Relaxed surfaces of BaSc2Bi2O (P4/mmm)

Miller indices refer to the conventional cell with roughly a = 4.4 Å, c = 8.3 Å. A slab's termination, or an adsorbate's site, needn't be the most stable one. Unless it was free, the lattice is the bulk crystal's, which may come from another functional.

A (100) slab (4 Ba, 8 Bi, 4 O and 8 Sc atoms), relaxed in r2SCAN with the first 6 atoms held:
24
Lattice="4.4006 0 0 0 16.2473 0 0 0 24.6013" pbc="T T F"
Bi 2.2 1.953 12.301
Sc 0 4.062 12.301
Bi 2.2 6.171 12.301
Bi 2.2 10.077 12.301
Sc 0 12.185 12.301
Bi 2.2 14.294 12.301
Bi 2.2 1.965 7.865
Bi 2.2 6.159 7.865
Sc 0 4.062 7.995
Ba 0 0.32 10.032
Ba 0 7.803 10.032
O 0 4.062 10.13
Sc 2.2 4.062 10.059
O 0 12.185 10.225
Sc 2.2 12.185 10.245
O 0 4.062 14.376
Sc 2.2 4.062 14.356
O 0 12.185 14.471
Sc 2.2 12.185 14.542
Ba 0 8.444 14.569
Ba 0 15.927 14.569
Sc 0 12.185 16.606
Bi 2.2 10.088 16.736
Bi 2.2 14.283 16.736

A (100) slab with H added as an adsorbate (8 Ba, 16 Bi, 1 H, 8 O and 16 Sc atoms), relaxed in r2SCAN with the first 30 atoms held:
49
Lattice="8.8013 0 0 0 16.2473 0 0 0 24.6013" pbc="T T F"
Bi 2.2 1.965 6.615
Bi 6.601 1.965 6.615
Bi 2.2 6.159 6.615
Bi 6.601 6.159 6.615
Sc 0 4.062 6.745
Sc 4.401 4.062 6.745
Ba 0 0.32 8.782
Ba 4.401 0.32 8.782
Sc 2.2 4.062 8.809
Sc 6.601 4.062 8.809
Ba 0 7.803 8.782
Ba 4.401 7.803 8.782
O 0 4.062 8.88
O 4.401 4.062 8.88
O 0 12.185 8.975
Sc 2.2 12.185 8.995
O 4.401 12.185 8.975
Sc 6.601 12.185 8.995
Bi 2.2 1.953 11.051
Bi 6.601 1.953 11.051
Sc 0 4.062 11.051
Sc 4.401 4.062 11.051
Bi 2.2 6.171 11.051
Bi 6.601 6.171 11.051
Bi 2.2 10.077 11.051
Bi 6.601 10.077 11.051
Sc 0 12.185 11.051
Sc 4.401 12.185 11.051
Bi 2.2 14.294 11.051
Bi 6.601 14.294 11.051
O 0.024 3.952 13.123
O 4.596 3.975 13.087
Sc 6.578 4.019 13.13
O 0 12.161 13.223
O 4.399 12.157 13.222
Sc 2.041 3.739 13.307
Ba 4.393 8.443 13.313
Ba 0.007 8.459 13.31
Sc 2.201 12.184 13.283
Sc 6.598 12.208 13.274
Ba 0.101 16.156 13.418
Ba 4.276 16.237 13.455
H 2.199 2.109 14.37
Sc 4.405 12.198 15.343
Sc 8.794 12.198 15.342
Bi 6.593 14.332 15.424
Bi 2.2 10.088 15.505
Bi 6.599 10.103 15.507
Bi 2.201 14.255 15.491

A (100) slab (8 Ba, 16 Bi, 8 O and 16 Sc atoms), relaxed in r2SCAN with the first 30 atoms held:
48
Lattice="8.8013 0 0 0 16.2473 0 0 0 24.6013" pbc="T T F"
Bi 2.2 1.965 6.615
Bi 6.601 1.965 6.615
Bi 2.2 6.159 6.615
Bi 6.601 6.159 6.615
Sc 0 4.062 6.745
Sc 4.401 4.062 6.745
Ba 0 0.32 8.782
Ba 4.401 0.32 8.782
Sc 2.2 4.062 8.809
Sc 6.601 4.062 8.809
Ba 0 7.803 8.782
Ba 4.401 7.803 8.782
O 0 4.062 8.88
O 4.401 4.062 8.88
O 0 12.185 8.975
Sc 2.2 12.185 8.995
O 4.401 12.185 8.975
Sc 6.601 12.185 8.995
Bi 2.2 1.953 11.051
Bi 6.601 1.953 11.051
Sc 0 4.062 11.051
Sc 4.401 4.062 11.051
Bi 2.2 6.171 11.051
Bi 6.601 6.171 11.051
Bi 2.2 10.077 11.051
Bi 6.601 10.077 11.051
Sc 0 12.185 11.051
Sc 4.401 12.185 11.051
Bi 2.2 14.294 11.051
Bi 6.601 14.294 11.051
O 0.059 4.061 13.13
Sc 2.166 4.062 13.106
O 4.46 4.061 13.131
Sc 6.565 4.062 13.107
O 0.001 12.182 13.226
O 4.402 12.181 13.226
Ba 0.001 8.446 13.315
Ba 4.402 8.447 13.316
Sc 2.201 12.182 13.29
Sc 6.601 12.184 13.29
Ba 0.002 15.931 13.317
Ba 4.402 15.931 13.316
Sc 0.001 12.185 15.355
Sc 4.402 12.185 15.354
Bi 2.201 10.086 15.493
Bi 6.602 10.086 15.494
Bi 2.202 14.284 15.489
Bi 6.601 14.284 15.488
